Relaxed structures from a DFT study of S substituting for Ti at the coherent interface of C54 TiSi2(001) with O-terminated α-quartz SiO2(0001)

They can include metastable forms and reference structures, such as a clean host or a free molecule. Learned potentials proposed many of the starting structures, and made any amorphous part.

A slab (O36SSi53Ti18), relaxed in r2SCAN with the first 18 atoms held:
108
Lattice="7.1153 4.1324 0 -7.1577 4.1324 0 0 0 37.04" pbc="T T F"
Si -4.676 4.954 15.169
Si 0.068 4.98 15.175
Si 4.831 4.99 15.181
O -5.15 3.595 15.866
O -0.385 3.609 15.864
O 4.371 3.619 15.863
O 2.377 1.972 16.343
O -2.396 1.996 16.363
O -0.05 6.122 16.351
Ti -0.74 3.095 17.642
Ti 4.021 3.1 17.641
Ti 1.616 7.224 17.646
Si -3.191 1.908 17.869
Si 1.578 1.91 17.852
Si -0.834 6.043 17.862
Si -0.539 0.388 18.054
Si -2.941 4.523 18.057
Si 1.821 4.516 18.051
O -0.464 1.63 6.486
O -2.862 5.772 6.492
O 1.91 5.764 6.485
O -0.681 2.89 7.471
O 4.078 2.9 7.478
O 1.684 7.024 7.468
Si -0.057 1.504 8.045
Si 2.307 5.639 8.046
Si -2.457 5.644 8.051
O 1.451 1.462 8.555
O -0.948 5.598 8.559
O 3.812 5.599 8.566
O -0.907 0.633 9.107
O -3.309 4.776 9.112
O 1.451 4.769 9.103
Si -4.787 4.985 9.725
Si -0.024 4.98 9.72
Si 4.734 4.978 9.727
O -5.322 3.572 10.292
O -0.557 3.565 10.284
O 4.196 3.567 10.294
O -2.349 1.847 10.999
O 2.391 1.858 10.994
O 0.003 5.98 10.995
Si -1.419 3.038 11.551
Si 3.327 3.041 11.557
Si 0.927 7.173 11.555
O 0.027 0.052 12.187
O -2.357 4.188 12.174
O 2.396 4.193 12.189
O -0.422 2.545 12.725
O 4.317 2.537 12.732
O 1.924 6.68 12.729
Si 0.103 1.162 13.361
Si -2.299 5.289 13.355
Si 2.457 5.301 13.365
O 1.61 1.321 13.904
O -0.797 5.472 13.904
O 3.959 5.484 13.915
O -3.164 4.827 14.639
O 1.584 4.859 14.649
O -0.771 0.734 14.65
Ti -4.345 5.243 20.008
Ti 0.414 5.242 20.003
Ti 5.172 5.243 20.007
Si -4.335 2.51 20.065
Si 0.422 2.506 20.055
Si -1.963 3.815 20.089
Si 2.793 3.815 20.088
Si -1.98 6.638 20.062
Si 0.395 7.949 20.086
Ti 0.433 1.109 22.2
Si -1.917 2.489 22.202
Si 2.846 2.487 22.204
Si -4.376 3.848 22.183
Si 0.385 3.847 22.177
Si 5.142 3.849 22.179
Ti -1.969 5.238 22.207
Ti 2.791 5.237 22.206
Si 0.442 6.62 22.197
Si -0.801 1.776 24.328
Ti -3.156 3.175 24.336
Ti 1.608 3.165 24.329
Si -5.501 4.581 24.324
Si -0.741 4.556 24.322
Si 4.024 4.572 24.333
Si -3.197 5.901 24.34
Si 1.561 5.896 24.325
Ti -0.793 7.301 24.324
Ti 1.567 7.31 26.433
Si 1.609 1.786 26.502
Ti -0.774 3.172 26.483
Ti 4.012 3.164 26.475
Si 1.632 4.53 26.473
Si -3.163 4.558 26.514
Si 6.379 4.554 26.466
Si -0.791 5.909 26.451
Si 3.965 5.94 26.484
Si 2.687 6.527 28.517
Si 0.424 2.368 28.581
Si 2.819 3.936 28.57
Si -1.954 4.043 28.576
Ti 0.446 5.147 28.648
Si -1.798 6.576 28.569
Si 0.29 8.007 28.567
Ti -1.991 1.181 28.739
Ti -4.378 5.282 28.75
Si -3.22 3.219 30.345
Si 1.594 3.206 30.378
S -2.256 1.421 31.048

A slab (O36SSi53Ti18), relaxed in r2SCAN with the first 18 atoms held:
108
Lattice="7.1153 4.1324 0 -7.1577 4.1324 0 0 0 37.04" pbc="T T F"
Si -4.676 4.954 15.169
Si 0.068 4.98 15.175
Si 4.831 4.99 15.181
O -5.15 3.595 15.866
O -0.385 3.609 15.864
O 4.371 3.619 15.863
O 2.377 1.972 16.343
O -2.396 1.996 16.363
O -0.05 6.122 16.351
Ti -0.74 3.095 17.642
Ti 4.021 3.1 17.641
Ti 1.616 7.224 17.646
Si -3.191 1.908 17.869
Si 1.578 1.91 17.852
Si -0.834 6.043 17.862
Si -0.539 0.388 18.054
Si -2.941 4.523 18.057
Si 1.821 4.516 18.051
O -0.46 1.627 6.487
O -2.867 5.77 6.493
O 1.908 5.771 6.489
O -0.684 2.888 7.471
O 4.079 2.898 7.48
O 1.685 7.03 7.475
Si -0.056 1.505 8.047
Si 2.307 5.643 8.05
Si -2.458 5.642 8.052
O 1.451 1.467 8.56
O -0.948 5.592 8.557
O 3.813 5.6 8.567
O -0.907 0.632 9.107
O -3.31 4.776 9.115
O 1.452 4.772 9.107
Si -4.788 4.986 9.727
Si -0.024 4.98 9.722
Si 4.735 4.978 9.728
O -5.324 3.573 10.293
O -0.554 3.564 10.287
O 4.196 3.567 10.295
O -2.347 1.846 11.001
O 2.393 1.858 10.998
O -0.001 5.983 10.994
Si -1.418 3.038 11.553
Si 3.327 3.042 11.559
Si 0.925 7.174 11.556
O 0.025 0.053 12.188
O -2.357 4.188 12.175
O 2.396 4.193 12.19
O -0.422 2.546 12.729
O 4.318 2.539 12.733
O 1.921 6.679 12.73
Si 0.103 1.162 13.362
Si -2.298 5.29 13.356
Si 2.457 5.301 13.366
O 1.61 1.32 13.903
O -0.797 5.473 13.904
O 3.96 5.485 13.915
O -3.164 4.828 14.64
O -0.77 0.734 14.652
O 1.584 4.859 14.651
Ti -4.342 5.244 20.006
Ti 0.415 5.244 20.001
Ti 5.173 5.244 20.007
Si -4.336 2.513 20.065
Si 0.423 2.509 20.053
Si -1.96 3.816 20.088
Si 2.797 3.817 20.087
Si -1.98 6.64 20.058
Si 0.399 7.951 20.087
Ti 0.435 1.115 22.2
Si -1.914 2.489 22.204
Si 2.853 2.487 22.198
Si 5.144 3.85 22.183
Si -4.368 3.852 22.18
Si 0.389 3.852 22.17
Ti -1.964 5.242 22.204
Ti 2.801 5.236 22.203
Si 0.446 6.619 22.196
Si -0.793 1.772 24.339
Ti -3.151 3.179 24.333
Ti 1.613 3.164 24.313
Si -5.493 4.588 24.314
Si -0.741 4.564 24.32
Si 4.038 4.572 24.339
Si -3.186 5.917 24.35
Si 1.572 5.88 24.322
Ti -0.782 7.311 24.323
Si -0.757 5.909 26.436
Ti 1.599 7.304 26.396
Si -0.708 0.411 26.499
Si 1.633 1.79 26.486
Ti -0.772 3.183 26.466
Ti 4.031 3.169 26.508
Si 1.671 4.525 26.469
Si -3.149 4.572 26.506
Si 3.942 5.938 26.483
Si 0.381 2.316 28.537
Si 2.883 3.924 28.639
Si -1.949 4.043 28.582
Ti 0.47 5.162 28.641
Si 2.707 6.569 28.553
Si 0.393 7.914 28.552
Ti -1.991 1.219 28.712
Ti -4.381 5.239 28.745
Si -1.793 6.642 28.68
Si 1.478 3.187 30.337
Si -3.206 3.269 30.349
S 4.729 3.761 30.419

A slab (O36Si53Ti19, net moment 0.8 μB), relaxed in r2SCAN with the first 18 atoms held:
108
Lattice="7.1153 4.1324 0 -7.1577 4.1324 0 0 0 37.04" pbc="T T F"
Si -4.676 4.954 15.169
Si 0.068 4.98 15.175
Si 4.831 4.99 15.181
O -5.15 3.595 15.866
O -0.385 3.609 15.864
O 4.371 3.619 15.863
O 2.377 1.972 16.343
O -2.396 1.996 16.363
O -0.05 6.122 16.351
Ti -0.74 3.095 17.642
Ti 4.021 3.1 17.641
Ti 1.616 7.224 17.646
Si -3.191 1.908 17.869
Si 1.578 1.91 17.852
Si -0.834 6.043 17.862
Si -0.539 0.388 18.054
Si -2.941 4.523 18.057
Si 1.821 4.516 18.051
O -0.458 1.626 6.486
O -2.865 5.769 6.492
O 1.909 5.77 6.487
O -0.681 2.888 7.469
O 4.078 2.897 7.478
O 1.686 7.029 7.473
Si -0.055 1.505 8.047
Si 2.308 5.642 8.048
Si -2.457 5.641 8.05
O 1.453 1.467 8.559
O -0.948 5.594 8.557
O 3.814 5.597 8.564
O -0.906 0.634 9.108
O -3.309 4.773 9.112
O 1.452 4.773 9.105
Si -4.786 4.984 9.726
Si -0.024 4.981 9.721
Si 4.735 4.979 9.727
O -5.323 3.572 10.293
O -0.555 3.565 10.285
O 4.198 3.567 10.295
O -2.35 1.849 10.999
O 2.396 1.856 10.997
O 0 5.983 10.994
Si -1.419 3.039 11.552
Si 3.329 3.042 11.559
Si 0.926 7.174 11.555
O 0.027 0.054 12.186
O -2.357 4.19 12.173
O 2.396 4.193 12.189
O -0.423 2.546 12.727
O 4.318 2.54 12.735
O 1.921 6.679 12.73
Si 0.103 1.163 13.361
Si -2.298 5.29 13.356
Si 2.457 5.301 13.365
O 1.61 1.321 13.903
O -0.797 5.472 13.904
O 3.959 5.484 13.914
O -3.164 4.827 14.639
O 1.584 4.858 14.65
O -0.771 0.734 14.651
Ti -4.344 5.244 20.008
Ti 0.414 5.242 20.004
Ti 5.173 5.244 20.008
Si -4.336 2.508 20.062
Si 0.425 2.505 20.055
Si -1.963 3.817 20.087
Si 2.794 3.819 20.09
Si -1.978 6.642 20.059
Si 0.395 7.95 20.085
Ti 0.442 1.105 22.202
Si -1.913 2.486 22.197
Si 2.847 2.49 22.205
Si -4.377 3.848 22.183
Si 0.393 3.847 22.173
Si 5.142 3.854 22.179
Ti -1.969 5.243 22.203
Ti 2.791 5.242 22.208
Si 0.447 6.62 22.199
Si -0.799 1.753 24.314
Ti -3.146 3.182 24.325
Ti 1.606 3.162 24.328
Si -5.492 4.561 24.349
Si -0.734 4.568 24.303
Si 4.019 4.567 24.333
Si -3.199 5.905 24.345
Si 1.567 5.926 24.348
Ti -0.79 7.299 24.317
Si -0.683 0.407 26.445
Ti -0.798 3.183 26.411
Si -0.797 5.894 26.436
Si 3.933 5.935 26.448
Si 1.628 1.785 26.495
Ti 4.008 3.17 26.485
Si -3.143 4.558 26.517
Si 1.63 4.55 26.453
Ti 1.602 7.307 26.55
Ti -1.912 1.151 28.507
Si 0.353 2.498 28.458
Si -1.924 4.012 28.592
Si 2.78 3.955 28.573
Ti 0.448 5.211 28.606
Si -1.787 6.582 28.564
Ti -4.372 5.263 28.709
Si 2.83 6.479 28.677
Si 0.329 7.978 28.768
Si -2.784 2.836 30.419
Si 1.566 3.127 30.375
Ti -0.322 1.445 30.55

A slab (O36SSi53Ti18), relaxed in r2SCAN with the first 18 atoms held:
108
Lattice="7.1153 4.1324 0 -7.1577 4.1324 0 0 0 37.04" pbc="T T F"
Si -4.676 4.954 15.169
Si 0.068 4.98 15.175
Si 4.831 4.99 15.181
O -5.15 3.595 15.866
O -0.385 3.609 15.864
O 4.371 3.619 15.863
O 2.377 1.972 16.343
O -2.396 1.996 16.363
O -0.05 6.122 16.351
Ti -0.74 3.095 17.642
Ti 4.021 3.1 17.641
Ti 1.616 7.224 17.646
Si -3.191 1.908 17.869
Si 1.578 1.91 17.852
Si -0.834 6.043 17.862
Si -0.539 0.388 18.054
Si -2.941 4.523 18.057
Si 1.821 4.516 18.051
O -0.46 1.629 6.485
O -2.864 5.772 6.491
O 1.909 5.771 6.486
O -0.681 2.89 7.469
O 4.08 2.9 7.477
O 1.686 7.03 7.472
Si -0.055 1.506 8.045
Si -2.457 5.644 8.05
Si 2.308 5.643 8.046
O 1.452 1.466 8.557
O -0.947 5.595 8.556
O 3.814 5.598 8.563
O -0.906 0.634 9.105
O -3.309 4.776 9.111
O 1.452 4.773 9.104
Si -4.786 4.986 9.725
Si -0.024 4.981 9.719
Si 4.736 4.979 9.725
O -5.322 3.573 10.291
O -0.554 3.566 10.284
O 4.199 3.567 10.294
O -2.348 1.848 10.997
O 2.394 1.858 10.995
O 0.001 5.983 10.992
Si -1.418 3.039 11.55
Si 3.328 3.042 11.557
Si 0.927 7.174 11.554
O 0.027 0.054 12.185
O -2.357 4.19 12.173
O 2.397 4.195 12.187
O -0.422 2.546 12.726
O 4.317 2.539 12.733
O 1.922 6.68 12.729
Si 0.103 1.163 13.361
Si -2.299 5.29 13.355
Si 2.457 5.302 13.364
O 1.61 1.321 13.904
O -0.797 5.473 13.904
O 3.959 5.485 13.915
O -0.771 0.734 14.649
O -3.164 4.827 14.638
O 1.583 4.858 14.648
Ti -4.345 5.243 20.009
Ti 0.414 5.242 20.006
Ti 5.172 5.242 20.01
Si -4.338 2.508 20.058
Si 0.423 2.506 20.057
Si -1.962 3.815 20.086
Si 2.795 3.814 20.087
Si -1.98 6.64 20.06
Si 0.394 7.947 20.086
Ti 0.432 1.106 22.2
Si -1.921 2.488 22.196
Si 2.841 2.489 22.201
Si -4.372 3.846 22.178
Si 0.393 3.848 22.18
Si 5.144 3.847 22.181
Ti -1.968 5.237 22.205
Ti 2.792 5.242 22.2
Si 0.437 6.62 22.203
Si -0.798 1.784 24.318
Ti -3.15 3.168 24.325
Ti 1.614 3.162 24.334
Si -5.485 4.572 24.314
Si -0.736 4.56 24.317
Si 4.019 4.575 24.317
Si -3.199 5.896 24.336
Si 1.555 5.897 24.33
Ti -0.796 7.312 24.334
Ti 4.027 3.174 26.442
Ti 1.555 7.32 26.447
Si -0.736 0.483 26.471
Si 1.596 1.751 26.487
Ti -0.747 3.166 26.454
Si 1.685 4.55 26.474
Si -3.097 4.56 26.483
Si -0.807 5.891 26.458
Si 3.959 5.919 26.475
Si -4.385 2.579 28.495
Si 0.097 7.75 28.532
Si 0.65 2.744 28.556
Si 2.905 3.707 28.643
Si -1.867 3.919 28.611
Ti -4.335 5.198 28.646
Ti 0.487 5.252 28.597
Si -1.961 6.46 28.633
Ti 5.115 5.275 28.654
S 0.394 1.108 30.009
Si -3.224 3.308 30.423
Si 2.681 5.299 30.355

A slab (O36Si53Ti19, net moment 1.3 μB), relaxed in r2SCAN with the first 18 atoms held:
108
Lattice="7.1153 4.1324 0 -7.1577 4.1324 0 0 0 37.04" pbc="T T F"
Si -4.676 4.954 15.169
Si 0.068 4.98 15.175
Si 4.831 4.99 15.181
O -5.15 3.595 15.866
O -0.385 3.609 15.864
O 4.371 3.619 15.863
O 2.377 1.972 16.343
O -2.396 1.996 16.363
O -0.05 6.122 16.351
Ti -0.74 3.095 17.642
Ti 4.021 3.1 17.641
Ti 1.616 7.224 17.646
Si -3.191 1.908 17.869
Si 1.578 1.91 17.852
Si -0.834 6.043 17.862
Si -0.539 0.388 18.054
Si -2.941 4.523 18.057
Si 1.821 4.516 18.051
O -0.459 1.626 6.486
O -2.865 5.767 6.492
O 1.908 5.769 6.486
O -0.681 2.888 7.469
O 4.078 2.896 7.477
O 1.686 7.029 7.472
Si -0.055 1.504 8.046
Si 2.308 5.641 8.047
Si -2.457 5.64 8.05
O 1.452 1.465 8.558
O -0.948 5.593 8.556
O 3.814 5.596 8.563
O -0.906 0.633 9.107
O -3.309 4.773 9.113
O 1.452 4.772 9.105
Si -4.786 4.984 9.726
Si -0.024 4.98 9.72
Si 4.735 4.978 9.726
O -5.323 3.572 10.293
O -0.554 3.564 10.285
O 4.198 3.567 10.295
O -2.349 1.848 10.998
O 2.395 1.857 10.997
O 0.001 5.982 10.993
Si -1.418 3.038 11.551
Si 3.328 3.042 11.558
Si 0.926 7.173 11.555
O 0.027 0.053 12.187
O -2.357 4.189 12.173
O 2.396 4.193 12.189
O -0.423 2.545 12.726
O 4.318 2.539 12.734
O 1.922 6.679 12.729
Si 0.103 1.162 13.361
Si -2.298 5.289 13.355
Si 2.457 5.301 13.365
O 1.61 1.321 13.903
O -0.797 5.472 13.903
O 3.959 5.484 13.915
O -3.164 4.827 14.639
O 1.584 4.858 14.65
O -0.771 0.734 14.651
Ti -4.344 5.243 20.005
Ti 0.411 5.241 19.999
Ti 5.171 5.243 20.009
Si -4.336 2.503 20.061
Si 0.423 2.503 20.054
Si -1.966 3.818 20.091
Si 2.792 3.816 20.089
Si -1.978 6.636 20.06
Si 0.399 7.956 20.084
Ti 0.431 1.109 22.204
Si -1.916 2.487 22.203
Si 2.849 2.484 22.202
Si -4.363 3.846 22.171
Si 0.385 3.85 22.17
Si 5.139 3.851 22.179
Ti -1.969 5.241 22.215
Ti 2.791 5.237 22.208
Si 0.425 6.625 22.181
Si -0.804 1.784 24.336
Ti -3.148 3.167 24.326
Ti 1.606 3.168 24.306
Si 4.021 4.537 24.341
Si -5.477 4.553 24.307
Si -0.74 4.553 24.333
Si 1.548 5.953 24.294
Ti -0.792 7.321 24.317
Si -3.207 5.911 24.37
Si 1.563 1.69 26.431
Si 1.664 4.652 26.383
Si -0.832 5.905 26.415
Si -0.763 0.469 26.474
Ti -0.709 3.17 26.501
Si -3.076 4.538 26.485
Si 3.974 5.888 26.45
Ti 1.537 7.331 26.479
Ti 3.925 3.154 26.569
Si 1.714 3.243 28.303
Si -4.27 2.526 28.463
Si -1.815 4.106 28.589
Si -6.823 4.208 28.647
Ti 5.038 5.215 28.619
Ti 0.482 5.398 28.555
Si -1.678 6.689 28.601
Ti -4.272 5.127 28.664
Ti -0.222 2.53 29.771
Si 3.614 3.164 29.804
Si 2.545 5.213 30.272
Si -2.922 3.018 30.42

A slab (O36SSi53Ti18), relaxed in r2SCAN with the first 18 atoms held:
108
Lattice="7.1153 4.1324 0 -7.1577 4.1324 0 0 0 37.04" pbc="T T F"
Si -4.676 4.954 15.169
Si 0.068 4.98 15.175
Si 4.831 4.99 15.181
O -5.15 3.595 15.866
O -0.385 3.609 15.864
O 4.371 3.619 15.863
O 2.377 1.972 16.343
O -2.396 1.996 16.363
O -0.05 6.122 16.351
Ti -0.74 3.095 17.642
Ti 4.021 3.1 17.641
Ti 1.616 7.224 17.646
Si -3.191 1.908 17.869
Si 1.578 1.91 17.852
Si -0.834 6.043 17.862
Si -0.539 0.388 18.054
Si -2.941 4.523 18.057
Si 1.821 4.516 18.051
O -0.458 1.628 6.485
O -2.863 5.768 6.491
O 1.909 5.77 6.486
O -0.68 2.889 7.469
O 4.079 2.896 7.476
O 1.687 7.029 7.472
Si -0.054 1.504 8.045
Si -2.456 5.641 8.05
Si 2.309 5.642 8.047
O 1.453 1.465 8.557
O -0.947 5.594 8.556
O 3.815 5.597 8.563
O -0.905 0.633 9.106
O -3.308 4.774 9.113
O 1.453 4.772 9.104
Si -4.785 4.985 9.725
Si -0.023 4.981 9.72
Si 4.736 4.978 9.726
O -5.322 3.573 10.292
O -0.553 3.565 10.284
O 4.199 3.567 10.294
O -2.348 1.848 10.998
O 2.395 1.858 10.995
O 0.002 5.983 10.993
Si -1.417 3.039 11.551
Si 3.329 3.042 11.557
Si 0.927 7.174 11.555
O 0.027 0.054 12.185
O -2.356 4.19 12.172
O 2.397 4.195 12.187
O -0.422 2.546 12.726
O 4.317 2.539 12.734
O 1.922 6.68 12.73
Si 0.103 1.163 13.361
Si -2.299 5.29 13.355
Si 2.457 5.302 13.365
O 1.61 1.321 13.904
O -0.797 5.473 13.904
O 3.959 5.485 13.915
O -0.771 0.734 14.65
O -3.164 4.827 14.638
O 1.583 4.857 14.648
Ti -4.343 5.242 20.01
Ti 0.414 5.244 20.001
Ti 5.172 5.242 20.008
Si -4.338 2.507 20.062
Si 0.421 2.505 20.058
Si -1.961 3.818 20.086
Si 2.794 3.816 20.09
Si -1.975 6.642 20.06
Si 0.393 7.947 20.086
Ti 0.444 1.103 22.203
Si -1.923 2.488 22.195
Si 2.843 2.49 22.206
Si -4.373 3.848 22.191
Si 0.39 3.85 22.175
Si 5.144 3.852 22.185
Ti -1.972 5.245 22.203
Ti 2.792 5.24 22.207
Si 0.453 6.62 22.201
Si -0.794 1.763 24.29
Ti -3.143 3.183 24.347
Ti 1.605 3.175 24.337
Si -5.5 4.559 24.348
Si -0.728 4.592 24.309
Si 3.998 4.554 24.337
Si -3.181 5.925 24.348
Ti -0.787 7.28 24.328
Si 1.552 5.896 24.354
Si -0.698 0.417 26.399
Ti -0.805 3.159 26.381
Si 3.906 5.896 26.442
Si 1.617 1.799 26.482
Ti -5.487 3.172 26.527
Ti 3.974 3.193 26.505
Si -3.135 4.607 26.486
Si 1.521 4.588 26.536
Si -0.681 5.84 26.524
Ti -1.876 1.15 28.452
Si 0.403 2.573 28.466
Si -2.028 3.71 28.512
Si -1.658 6.863 28.495
Si -6.734 4.036 28.622
Si 2.746 4.018 28.626
Ti -4.373 5.221 28.647
Si 2.933 6.507 28.745
S -2.152 5.34 29.977
Si 1.709 2.916 30.399
Ti -0.226 1.376 30.549
Si -2.663 2.267 30.603
